Relaxed structures: Tl2SeBr6

Films of Tl2SeBr6 with (101) faces were cut to different thicknesses. Each has the bulk's composition, and bare surfaces. Indices refer to the conventional cell of the ordered crystal (I4/m). The in-plane lattice was held at the bulk's, and all atoms relaxed.

The (101) surface of Tl2SeBr6 (I4/m), 5.9 Å film, relaxed in HSE06:
9
Lattice="7.4043 0 0 -3.7022 6.5684 0 0 0 16.4806" pbc="T T F"
Br 5.718 2.818 6.722
Br 1.921 3.166 6.764
Br -0.179 6.129 6.77
Tl 3.664 6.2 7.259
Se 0 4.025 8.24
Tl 3.74 1.85 9.221
Br 0.179 1.921 9.711
Br -1.921 4.884 9.717
Br 1.686 5.232 9.758

The (101) surface of Tl2SeBr6 (I4/m), 11.8 Å film, relaxed in HSE06:
18
Lattice="7.4043 0 0 -3.7022 6.5684 0 0 0 22.3883" pbc="T T F"
Br 5.77 2.63 6.589
Br -0.214 5.947 6.639
Br 1.946 3.048 6.673
Tl 3.653 6.062 7.212
Se -0.001 3.866 8.02
Br 0.23 1.769 9.611
Br -1.963 4.671 9.586
Br 1.637 5.144 9.658
Tl 3.721 1.658 9.863
Tl -0.019 3.848 12.525
Br 2.065 0.362 12.731
Br 5.665 0.835 12.802
Br 3.472 3.737 12.778
Se 3.704 1.64 14.369
Tl 3.751 6.012 15.176
Br 1.756 2.458 15.716
Br 0.214 6.128 15.749
Br 5.336 2.876 15.799

The (101) surface of Tl2SeBr6 (I4/m), 17.7 Å film, relaxed in HSE06:
27
Lattice="7.4043 0 0 -3.7022 6.5684 0 0 0 28.296" pbc="T T F"
Br 5.759 2.641 6.449
Br 1.942 2.99 6.609
Br -0.174 5.936 6.557
Tl 3.582 6.011 7.097
Se -0.029 3.836 7.934
Br -2.002 4.659 9.44
Br 0.136 1.73 9.506
Tl 3.677 1.602 9.613
Br 1.61 5.073 9.6
Br 2.181 0.283 12.467
Tl 0.053 3.718 12.569
Br 3.625 3.604 12.703
Br 5.764 0.673 12.855
Se 3.702 1.481 14.148
Br 1.64 2.29 15.441
Br 0.077 5.927 15.593
Tl 3.649 5.813 15.727
Br 5.223 2.68 15.829
Tl 3.728 1.36 18.683
Br 2.092 4.458 18.696
Br -0.136 1.232 18.79
Br -1.7 4.872 18.856
Se 3.731 5.695 20.362
Tl 0.12 3.52 21.199
Br 3.876 3.595 21.739
Br 1.76 6.542 21.687
Br 1.645 0.322 21.847
